Relaxed structures from a DFT study of a neutral Sb atom on Si's site in H-covered Si(111)

They can include metastable forms and reference structures, such as a clean host or a free molecule. Learned potentials proposed many of the starting structures, and made any amorphous part.

A slab (H18SbSi107), relaxed in r2SCAN+rVV10 with the first 27 atoms held:
126
Lattice="11.5311 0 0 -5.7655 9.9862 0 0 0 32.5" pbc="T T F"
H 0 2.219 6
H 3.844 2.219 6
H 7.687 2.219 6
H -1.922 5.548 6
H 1.922 5.548 6
H 5.766 5.548 6
H -3.844 8.877 6
H 0 8.877 6
H 3.844 8.877 6
Si 0 2.219 7.49
Si 3.844 2.219 7.49
Si 7.687 2.219 7.49
Si -1.922 5.548 7.49
Si 1.922 5.548 7.49
Si 5.766 5.548 7.49
Si -3.844 8.877 7.49
Si 0 8.877 7.49
Si 3.844 8.877 7.49
Si 1.922 1.11 8.275
Si 5.766 1.11 8.275
Si 9.609 1.11 8.275
Si 0 4.438 8.275
Si 3.844 4.438 8.275
Si 7.687 4.438 8.275
Si -1.922 7.767 8.275
Si 1.922 7.767 8.275
Si 5.766 7.767 8.275
Si 1.924 1.109 10.625
Si 5.768 1.109 10.624
Si 9.611 1.108 10.624
Si 0.002 4.437 10.624
Si 3.846 4.437 10.624
Si 7.69 4.437 10.624
Si -1.92 7.766 10.625
Si 1.924 7.766 10.624
Si 5.767 7.766 10.625
Si -1.919 3.327 11.409
Si 1.925 3.327 11.41
Si 5.769 3.327 11.409
Si -3.841 6.655 11.408
Si 0.003 6.656 11.41
Si 3.847 6.655 11.41
Si -5.763 9.985 11.408
Si -1.918 9.985 11.408
Si 1.925 9.984 11.409
Si -1.914 3.324 13.762
Si 1.93 3.325 13.764
Si 5.774 3.324 13.762
Si -3.836 6.651 13.761
Si 0.008 6.653 13.764
Si 3.851 6.653 13.764
Si -5.759 9.982 13.761
Si -1.912 9.983 13.761
Si 1.93 9.982 13.762
Si 0.009 2.214 14.545
Si 3.854 2.214 14.545
Si 7.697 2.214 14.545
Si -1.912 5.541 14.545
Si 1.931 5.542 14.548
Si 5.775 5.542 14.545
Si -3.834 8.871 14.536
Si 0.01 8.871 14.545
Si 3.852 8.871 14.545
Si 0.015 2.209 16.898
Si 3.862 2.21 16.899
Si 7.704 2.209 16.899
Si -1.907 5.537 16.898
Si 1.938 5.538 16.902
Si 5.782 5.537 16.899
Si -3.827 8.867 16.886
Si 0.017 8.869 16.898
Si 3.86 8.869 16.898
Si 1.942 1.095 17.666
Si 5.786 1.099 17.678
Si 9.628 1.098 17.678
Si 0.019 4.427 17.677
Si 3.863 4.427 17.679
Si 7.707 4.426 17.678
Si -1.905 7.757 17.666
Si 1.942 7.756 17.677
Si 5.788 7.757 17.666
Si 1.952 1.078 20.016
Si 5.795 1.094 20.03
Si 9.639 1.093 20.03
Si 0.019 4.415 20.032
Si 3.88 4.417 20.034
Si 7.716 4.42 20.03
Si -1.904 7.757 20.015
Si 1.951 7.762 20.032
Si 5.808 7.757 20.016
Si -1.894 3.305 20.811
Si 1.955 3.297 20.772
Si 5.804 3.307 20.811
Si -3.808 6.635 20.804
Si 0.028 6.641 20.772
Si 3.888 6.644 20.772
Si -5.732 9.967 20.805
Si -1.884 9.967 20.804
Si 1.957 9.974 20.811
Si 1.956 3.11 23.11
Si -0.121 6.727 23.11
Si 4.05 6.738 23.11
Si -1.889 3.301 23.16
Si 5.808 3.304 23.161
Si -3.802 6.645 23.155
Si -5.716 9.957 23.156
Si -1.89 9.956 23.155
Si 1.962 9.972 23.161
Si 0.007 2.163 23.943
Si 3.919 2.165 23.941
Si 7.728 2.196 23.938
Si -1.917 5.507 23.942
Sb 1.971 5.52 23.934
Si 5.851 5.51 23.941
Si -3.799 8.851 23.94
Si 0.038 8.893 23.942
Si 3.896 8.898 23.943
H 0.063 2.179 25.438
H 3.874 2.181 25.437
H 7.734 2.192 25.435
H -1.868 5.538 25.437
H 5.814 5.541 25.437
H -3.794 8.848 25.436
H 0.035 8.835 25.437
H 3.91 8.842 25.438
H 1.98 5.515 25.635

A slab (H18SbSi107), relaxed in r2SCAN+rVV10 with the first 27 atoms held:
126
Lattice="11.5311 0 0 -5.7655 9.9862 0 0 0 32.5" pbc="T T F"
H 0 2.219 6
H 3.844 2.219 6
H 7.687 2.219 6
H -1.922 5.548 6
H 1.922 5.548 6
H 5.766 5.548 6
H -3.844 8.877 6
H 0 8.877 6
H 3.844 8.877 6
Si 0 2.219 7.49
Si 3.844 2.219 7.49
Si 7.687 2.219 7.49
Si -1.922 5.548 7.49
Si 1.922 5.548 7.49
Si 5.766 5.548 7.49
Si -3.844 8.877 7.49
Si 0 8.877 7.49
Si 3.844 8.877 7.49
Si 1.922 1.11 8.275
Si 5.766 1.11 8.275
Si 9.609 1.11 8.275
Si 0 4.438 8.275
Si 3.844 4.438 8.275
Si 7.687 4.438 8.275
Si -1.922 7.767 8.275
Si 1.922 7.767 8.275
Si 5.766 7.767 8.275
Si 1.924 1.108 10.625
Si 5.768 1.108 10.625
Si 9.611 1.108 10.624
Si 0.002 4.437 10.625
Si 3.846 4.437 10.625
Si 7.69 4.436 10.624
Si -1.919 7.766 10.624
Si 1.924 7.766 10.624
Si 5.767 7.766 10.624
Si -1.919 3.327 11.409
Si 1.925 3.327 11.41
Si 5.769 3.326 11.409
Si -3.841 6.655 11.405
Si 0.003 6.656 11.409
Si 3.847 6.656 11.409
Si -5.762 9.984 11.409
Si -1.918 9.984 11.409
Si 1.925 9.984 11.41
Si -1.914 3.324 13.763
Si 1.93 3.324 13.764
Si 5.774 3.324 13.763
Si -3.836 6.653 13.757
Si 0.008 6.653 13.762
Si 3.852 6.653 13.762
Si -5.758 9.981 13.762
Si -1.913 9.981 13.763
Si 1.93 9.981 13.764
Si 0.009 2.213 14.544
Si 3.854 2.213 14.545
Si 7.697 2.214 14.546
Si -1.914 5.543 14.541
Si 1.932 5.543 14.544
Si 5.777 5.543 14.541
Si -3.834 8.869 14.541
Si 0.01 8.871 14.546
Si 3.854 8.871 14.546
Si 0.014 2.207 16.898
Si 3.862 2.208 16.899
Si 7.704 2.21 16.9
Si -1.91 5.541 16.893
Si 1.939 5.541 16.898
Si 5.789 5.542 16.894
Si -3.828 8.859 16.894
Si 0.016 8.866 16.9
Si 3.861 8.866 16.9
Si 1.942 1.092 17.664
Si 5.786 1.097 17.677
Si 9.628 1.097 17.677
Si 0.016 4.429 17.663
Si 3.869 4.43 17.664
Si 7.707 4.426 17.679
Si -1.902 7.756 17.679
Si 1.942 7.757 17.677
Si 5.786 7.755 17.679
Si 1.951 1.061 20.015
Si 5.8 1.09 20.028
Si 9.635 1.09 20.029
Si 0.002 4.437 20.014
Si 3.9 4.437 20.015
Si 7.716 4.425 20.033
Si -1.896 7.749 20.033
Si 5.798 7.748 20.033
Si 1.952 7.755 20.029
Si 1.956 3.309 20.66
Si -1.891 3.303 20.807
Si 5.805 3.302 20.806
Si -3.81 6.638 20.821
Si 0.037 6.644 20.807
Si 3.875 6.644 20.807
Si -5.738 9.965 20.807
Si -1.879 9.965 20.806
Si 1.957 9.966 20.813
Si -1.917 3.323 23.157
Sb 1.965 3.304 23.241
Si 5.844 3.323 23.156
Si -3.802 6.634 23.174
Si 0.007 6.656 23.157
Si 3.919 6.658 23.155
Si -5.728 9.92 23.155
Si -1.877 9.921 23.156
Si 1.962 9.963 23.162
Si 7.732 2.188 23.936
Si 5.814 5.525 23.95
Si -3.8 8.846 23.95
Si 0.049 8.853 23.936
Si 3.883 8.854 23.934
Si -0.136 2.085 24.007
Si 4.071 2.088 24.011
Si -1.882 5.524 23.951
Si 1.97 5.733 24.007
H 7.737 2.199 25.432
H -1.864 5.514 25.447
H 5.806 5.515 25.445
H 0.042 8.843 25.432
H 3.903 8.843 25.43
H -3.794 8.858 25.445
H -0.081 2.113 25.499
H 4.033 2.11 25.504
H 1.974 5.671 25.499

A slab (H18SbSi107), relaxed in r2SCAN+rVV10 with the first 27 atoms held:
126
Lattice="11.5311 0 0 -5.7655 9.9862 0 0 0 32.5" pbc="T T F"
H 0 2.219 6
H 3.844 2.219 6
H 7.687 2.219 6
H -1.922 5.548 6
H 1.922 5.548 6
H 5.766 5.548 6
H -3.844 8.877 6
H 0 8.877 6
H 3.844 8.877 6
Si 0 2.219 7.49
Si 3.844 2.219 7.49
Si 7.687 2.219 7.49
Si -1.922 5.548 7.49
Si 1.922 5.548 7.49
Si 5.766 5.548 7.49
Si -3.844 8.877 7.49
Si 0 8.877 7.49
Si 3.844 8.877 7.49
Si 1.922 1.11 8.275
Si 5.766 1.11 8.275
Si 9.609 1.11 8.275
Si 0 4.438 8.275
Si 3.844 4.438 8.275
Si 7.687 4.438 8.275
Si -1.922 7.767 8.275
Si 1.922 7.767 8.275
Si 5.766 7.767 8.275
Si 1.925 1.108 10.625
Si 5.769 1.108 10.624
Si 9.612 1.108 10.624
Si 0.003 4.436 10.625
Si 3.846 4.436 10.625
Si 7.69 4.435 10.624
Si -1.918 7.766 10.624
Si 1.925 7.765 10.624
Si 5.767 7.766 10.624
Si -1.917 3.326 11.409
Si 1.926 3.326 11.41
Si 5.769 3.326 11.409
Si -3.839 6.655 11.401
Si 0.005 6.655 11.409
Si 3.847 6.655 11.409
Si -5.762 9.984 11.409
Si -1.918 9.984 11.409
Si 1.926 9.984 11.41
Si -1.913 3.322 13.762
Si 1.931 3.323 13.765
Si 5.776 3.322 13.763
Si -3.834 6.652 13.75
Si 0.01 6.653 13.762
Si 3.854 6.653 13.762
Si -5.757 9.98 13.762
Si -1.911 9.98 13.763
Si 1.932 9.98 13.764
Si 0.012 2.212 14.544
Si 3.855 2.212 14.545
Si 7.699 2.212 14.545
Si -1.913 5.543 14.536
Si 1.934 5.541 14.544
Si 5.781 5.543 14.536
Si -3.832 8.866 14.536
Si 0.012 8.87 14.545
Si 3.856 8.87 14.545
Si 0.013 2.203 16.899
Si 3.872 2.203 16.9
Si 7.708 2.207 16.898
Si -1.912 5.542 16.887
Si 1.943 5.545 16.899
Si 5.799 5.541 16.887
Si -3.822 8.851 16.887
Si 0.021 8.864 16.898
Si 3.866 8.864 16.898
Si 1.946 1.084 17.646
Si 0.017 4.428 17.645
Si 3.877 4.43 17.646
Si 5.795 1.093 17.679
Si 9.629 1.092 17.68
Si 7.713 4.421 17.681
Si -1.894 7.753 17.681
Si 1.947 7.758 17.68
Si 5.789 7.753 17.681
Si 1.951 0.911 19.984
Si 5.802 1.088 20.029
Si 9.638 1.086 20.029
Si 7.723 4.424 20.034
Si -0.114 4.504 19.983
Si 4.031 4.512 19.984
Si -1.891 7.743 20.034
Si 5.806 7.743 20.035
Si 1.956 7.753 20.029
Si 5.838 3.292 20.833
Si 9.617 3.291 20.834
Si -3.803 6.634 20.828
Si 0.037 6.669 20.834
Si 3.887 6.672 20.834
Si -1.854 9.942 20.833
Si 5.774 9.941 20.834
Si 1.959 9.965 20.822
Sb 1.964 3.304 20.877
Si -1.88 3.308 23.184
Si 5.818 3.308 23.183
Si -3.797 6.631 23.178
Si 0.038 6.631 23.184
Si 3.898 6.632 23.183
Si -5.716 9.952 23.183
Si -1.878 9.951 23.183
Si 1.968 9.959 23.172
Si 1.97 3.301 23.454
Si 7.737 2.188 23.942
Si -1.878 5.522 23.949
Si 5.819 5.523 23.948
Si -3.795 8.843 23.948
Si 0.052 8.849 23.942
Si 3.889 8.85 23.942
Si -0.002 2.161 24.003
Si 3.946 2.16 24.004
Si 1.971 5.579 24.003
H 7.741 2.186 25.438
H -1.87 5.518 25.444
H 5.818 5.518 25.443
H -3.792 8.846 25.443
H 0.055 8.847 25.438
H 3.892 8.849 25.438
H -0.08 2.109 25.496
H 4.035 2.109 25.496
H 1.977 5.673 25.496

A slab (H18SbSi107), relaxed in r2SCAN+rVV10 with the first 27 atoms held:
126
Lattice="11.5311 0 0 -5.7655 9.9862 0 0 0 32.5" pbc="T T F"
H 0 2.219 6
H 3.844 2.219 6
H 7.687 2.219 6
H -1.922 5.548 6
H 1.922 5.548 6
H 5.766 5.548 6
H -3.844 8.877 6
H 0 8.877 6
H 3.844 8.877 6
Si 0 2.219 7.49
Si 3.844 2.219 7.49
Si 7.687 2.219 7.49
Si -1.922 5.548 7.49
Si 1.922 5.548 7.49
Si 5.766 5.548 7.49
Si -3.844 8.877 7.49
Si 0 8.877 7.49
Si 3.844 8.877 7.49
Si 1.922 1.11 8.275
Si 5.766 1.11 8.275
Si 9.609 1.11 8.275
Si 0 4.438 8.275
Si 3.844 4.438 8.275
Si 7.687 4.438 8.275
Si -1.922 7.767 8.275
Si 1.922 7.767 8.275
Si 5.766 7.767 8.275
Si 1.926 1.107 10.625
Si 5.769 1.108 10.625
Si 9.612 1.107 10.625
Si 0.003 4.436 10.625
Si 3.847 4.436 10.625
Si 7.69 4.436 10.625
Si -1.919 7.766 10.625
Si 1.925 7.766 10.625
Si 5.769 7.765 10.619
Si -1.918 3.326 11.408
Si 1.927 3.326 11.409
Si 5.77 3.326 11.411
Si -3.842 6.656 11.405
Si 0.004 6.656 11.409
Si 3.85 6.656 11.404
Si -5.761 9.981 11.404
Si -1.917 9.984 11.411
Si 1.926 9.984 11.411
Si -1.915 3.321 13.762
Si 1.934 3.321 13.763
Si 5.776 3.323 13.765
Si -3.842 6.656 13.756
Si 0.01 6.655 13.762
Si 3.863 6.657 13.756
Si -5.756 9.97 13.756
Si -1.912 9.98 13.765
Si 1.933 9.98 13.765
Si 0.012 2.201 14.526
Si 3.857 2.211 14.547
Si 7.699 2.211 14.547
Si -1.918 5.546 14.526
Si 1.943 5.546 14.526
Si 5.778 5.539 14.549
Si -3.83 8.87 14.549
Si 0.013 8.871 14.547
Si 3.856 8.869 14.548
Si 0.022 2.169 16.876
Si 3.87 2.204 16.9
Si 7.705 2.204 16.901
Si 5.786 5.537 16.905
Si -1.934 5.555 16.876
Si 1.976 5.554 16.876
Si -3.824 8.864 16.905
Si 0.022 8.869 16.901
Si 3.868 8.863 16.904
Si 0.024 4.424 17.49
Si 1.956 1.095 17.684
Si 5.792 1.094 17.688
Si 9.627 1.094 17.684
Si 3.874 4.416 17.684
Si 7.709 4.417 17.685
Si -1.892 7.759 17.685
Si 1.944 7.759 17.684
Si 5.791 7.752 17.691
Si 1.963 1.055 20.038
Si 5.8 1.089 20.041
Si 9.64 1.052 20.037
Si 3.912 4.43 20.038
Si 7.692 4.43 20.039
Si 5.803 7.745 20.044
Si -1.913 7.767 20.039
Si 1.987 7.769 20.037
Sb 0.035 4.418 20.053
Si 5.806 3.299 20.839
Si -3.806 6.636 20.84
Si 3.89 6.637 20.839
Si -5.725 9.957 20.839
Si -1.876 9.966 20.839
Si 1.956 9.967 20.837
Si 2.121 3.214 20.91
Si 9.49 3.207 20.906
Si 0.046 6.821 20.906
Si -1.892 3.29 23.243
Si 1.986 3.292 23.247
Si 5.813 3.302 23.193
Si -3.802 6.633 23.19
Si 3.897 6.634 23.188
Si 0.048 6.65 23.243
Si -5.718 9.952 23.188
Si -1.875 9.958 23.193
Si 1.969 9.959 23.19
Si 0.049 2.178 23.959
Si 3.913 2.179 23.985
Si 7.717 2.179 23.984
Si -1.883 5.525 23.957
Si 1.982 5.526 23.959
Si 5.815 5.519 23.954
Si -3.794 8.848 23.954
Si 3.892 8.849 23.953
Si 0.049 8.871 23.984
H 3.897 8.846 25.449
H 0.051 2.174 25.455
H 3.949 2.158 25.481
H 7.69 2.156 25.48
H -1.876 5.521 25.453
H 1.987 5.526 25.455
H 5.818 5.52 25.45
H -3.794 8.845 25.45
H 0.056 8.905 25.48

A slab (H18SbSi107), relaxed in r2SCAN+rVV10 with the first 27 atoms held:
126
Lattice="11.5311 0 0 -5.7655 9.9862 0 0 0 32.5" pbc="T T F"
H 0 2.219 6
H 3.844 2.219 6
H 7.687 2.219 6
H -1.922 5.548 6
H 1.922 5.548 6
H 5.766 5.548 6
H -3.844 8.877 6
H 0 8.877 6
H 3.844 8.877 6
Si 0 2.219 7.49
Si 3.844 2.219 7.49
Si 7.687 2.219 7.49
Si -1.922 5.548 7.49
Si 1.922 5.548 7.49
Si 5.766 5.548 7.49
Si -3.844 8.877 7.49
Si 0 8.877 7.49
Si 3.844 8.877 7.49
Si 1.922 1.11 8.275
Si 5.766 1.11 8.275
Si 9.609 1.11 8.275
Si 0 4.438 8.275
Si 3.844 4.438 8.275
Si 7.687 4.438 8.275
Si -1.922 7.767 8.275
Si 1.922 7.767 8.275
Si 5.766 7.767 8.275
Si 1.929 1.071 10.617
Si 5.777 1.103 10.626
Si 9.612 1.103 10.626
Si 7.693 4.437 10.628
Si -0.025 4.453 10.617
Si 3.881 4.452 10.617
Si -1.918 7.763 10.628
Si 1.929 7.768 10.626
Si 5.775 7.762 10.628
Si 1.931 3.324 11.241
Si 5.782 3.315 11.416
Si 9.612 3.315 11.417
Si -3.834 6.652 11.421
Si 0.013 6.662 11.417
Si 3.851 6.662 11.417
Si -1.901 9.978 11.416
Si 1.932 9.98 11.419
Si 5.766 9.978 11.417
Sb 1.941 3.318 13.795
Si 5.819 3.331 13.77
Si 9.596 3.33 13.771
Si -3.822 6.645 13.775
Si -0.008 6.668 13.771
Si 3.894 6.67 13.77
Si -1.897 9.939 13.77
Si 5.78 9.937 13.77
Si 1.941 9.975 13.773
Si -0.137 2.107 14.636
Si 4.028 2.113 14.638
Si 7.711 2.198 14.573
Si -1.901 5.536 14.573
Si 5.796 5.537 14.573
Si 1.951 5.723 14.636
Si -3.819 8.856 14.573
Si 0.03 8.867 14.573
Si 3.861 8.866 14.572
Si 7.722 2.2 16.929
Si -1.892 5.53 16.926
Si 5.806 5.531 16.925
Si -3.809 8.85 16.925
Si 0.034 8.856 16.929
Si 3.879 8.856 16.928
Si 0.02 2.189 16.972
Si 3.893 2.191 16.974
Si 1.958 5.546 16.972
Si 1.96 1.077 17.712
Si 5.82 1.078 17.733
Si 9.631 1.079 17.733
Si 0.03 4.421 17.71
Si 3.891 4.421 17.712
Si 7.726 4.416 17.71
Si -1.883 7.745 17.71
Si 5.803 7.745 17.71
Si 1.96 7.763 17.733
Si 1.969 1.081 20.067
Si 5.819 1.079 20.084
Si 9.649 1.079 20.083
Si 0.046 4.412 20.065
Si 3.892 4.412 20.067
Si 7.734 4.412 20.064
Si -1.876 7.74 20.064
Si 1.969 7.748 20.084
Si 5.812 7.74 20.064
Si 1.97 3.301 20.845
Si -3.795 6.63 20.848
Si -1.875 3.302 20.851
Si 5.816 3.302 20.852
Si 0.047 6.63 20.851
Si 3.894 6.631 20.853
Si -5.717 9.956 20.852
Si -1.873 9.956 20.852
Si 1.97 9.958 20.88
Si -1.87 3.3 23.203
Si 1.974 3.299 23.198
Si 5.818 3.3 23.205
Si -3.792 6.628 23.201
Si 0.051 6.627 23.203
Si 3.897 6.627 23.204
Si -5.713 9.955 23.204
Si -1.87 9.955 23.204
Si 1.974 9.956 23.229
Si 0.054 2.189 23.962
Si 3.896 2.189 23.962
Si 7.741 2.194 23.974
Si -1.87 5.518 23.965
Si 1.975 5.517 23.962
Si 5.82 5.518 23.966
Si -3.791 8.845 23.966
Si 0.049 8.843 23.974
Si 3.901 8.844 23.974
H 0.057 2.19 25.458
H 3.894 2.19 25.458
H 7.744 2.209 25.469
H -1.87 5.518 25.461
H 1.975 5.513 25.458
H 5.824 5.519 25.462
H -3.79 8.841 25.462
H 0.037 8.834 25.469
H 3.916 8.835 25.469

A slab (H17SbSi107), relaxed in r2SCAN+rVV10 with the first 27 atoms held:
125
Lattice="11.5311 0 0 -5.7655 9.9862 0 0 0 32.5" pbc="T T F"
H 0 2.219 6
H 3.844 2.219 6
H 7.687 2.219 6
H -1.922 5.548 6
H 1.922 5.548 6
H 5.766 5.548 6
H -3.844 8.877 6
H 0 8.877 6
H 3.844 8.877 6
Si 0 2.219 7.49
Si 3.844 2.219 7.49
Si 7.687 2.219 7.49
Si -1.922 5.548 7.49
Si 1.922 5.548 7.49
Si 5.766 5.548 7.49
Si -3.844 8.877 7.49
Si 0 8.877 7.49
Si 3.844 8.877 7.49
Si 1.922 1.11 8.275
Si 5.766 1.11 8.275
Si 9.609 1.11 8.275
Si 0 4.438 8.275
Si 3.844 4.438 8.275
Si 7.687 4.438 8.275
Si -1.922 7.767 8.275
Si 1.922 7.767 8.275
Si 5.766 7.767 8.275
Si 1.922 1.109 10.624
Si 5.766 1.109 10.624
Si 9.61 1.109 10.624
Si 0 4.438 10.624
Si 3.844 4.438 10.624
Si 7.688 4.438 10.624
Si -1.921 7.767 10.624
Si 1.922 7.767 10.624
Si 5.766 7.767 10.624
Si 0.001 -0.001 11.411
Si 3.845 -0.001 11.41
Si 7.688 -0.001 11.41
Si -1.921 3.328 11.41
Si 1.923 3.328 11.41
Si 5.767 3.328 11.41
Si -3.843 6.657 11.411
Si 0.001 6.657 11.41
Si 3.845 6.657 11.41
Si 7.689 -0.001 13.763
Si -1.92 3.328 13.763
Si 1.923 3.328 13.764
Si 5.767 3.328 13.763
Si -3.842 6.657 13.764
Si 0.001 6.657 13.764
Si 3.845 6.657 13.763
Si -5.764 9.985 13.764
Si -1.921 9.985 13.764
Si 0.002 2.218 14.549
Si 3.846 2.218 14.548
Si 7.689 2.218 14.548
Si -1.92 5.546 14.549
Si 1.924 5.547 14.549
Si 5.768 5.546 14.549
Si 0.002 8.876 14.549
Si 3.846 8.875 14.549
Si -3.842 8.875 14.551
Si 0.002 2.218 16.902
Si 3.847 2.218 16.902
Si 7.69 2.218 16.901
Si -1.919 5.546 16.903
Si 1.925 5.546 16.902
Si 5.768 5.546 16.902
Si -3.841 8.875 16.906
Si 0.003 8.875 16.902
Si 3.846 8.875 16.902
Si 1.925 1.109 17.688
Si 5.769 1.108 17.688
Si 9.612 1.108 17.687
Si 0.003 4.436 17.687
Si 3.847 4.436 17.687
Si 7.69 4.436 17.688
Si -1.917 7.764 17.689
Si 1.925 7.765 17.687
Si 5.767 7.764 17.688
Si 1.926 1.111 20.042
Si 5.77 1.108 20.041
Si 9.612 1.108 20.041
Si 0.002 4.435 20.041
Si 3.849 4.435 20.04
Si 7.691 4.435 20.041
Si -1.915 7.763 20.043
Si 1.925 7.767 20.041
Si 5.766 7.763 20.042
Si -1.918 3.326 20.83
Si 1.926 3.334 20.829
Si 5.77 3.326 20.831
Si -3.84 6.655 20.823
Si 0.011 6.651 20.829
Si 3.841 6.651 20.829
Si -5.761 9.984 20.822
Si -1.918 9.984 20.823
Si 1.926 9.985 20.83
Si -1.916 3.327 23.182
Si 1.926 3.299 23.177
Si 5.769 3.327 23.183
Si -3.839 6.656 23.172
Si -0.02 6.669 23.177
Si 3.872 6.668 23.177
Si -5.759 9.982 23.171
Si -1.919 9.983 23.172
Si 1.926 9.982 23.183
Si 0.005 2.205 23.938
Si 3.849 2.206 23.939
Si 7.692 2.216 23.944
Si -1.926 5.549 23.941
Si 5.779 5.55 23.94
Si -3.839 8.874 23.937
Si -0.004 8.879 23.94
Si 3.858 8.879 23.939
Sb 1.926 5.546 24.446
H 0.012 2.206 25.434
H 3.842 2.206 25.435
H 7.693 2.216 25.44
H -1.921 5.555 25.436
H 5.776 5.556 25.436
H -3.839 8.874 25.433
H -0.008 8.872 25.436
H 3.861 8.872 25.434
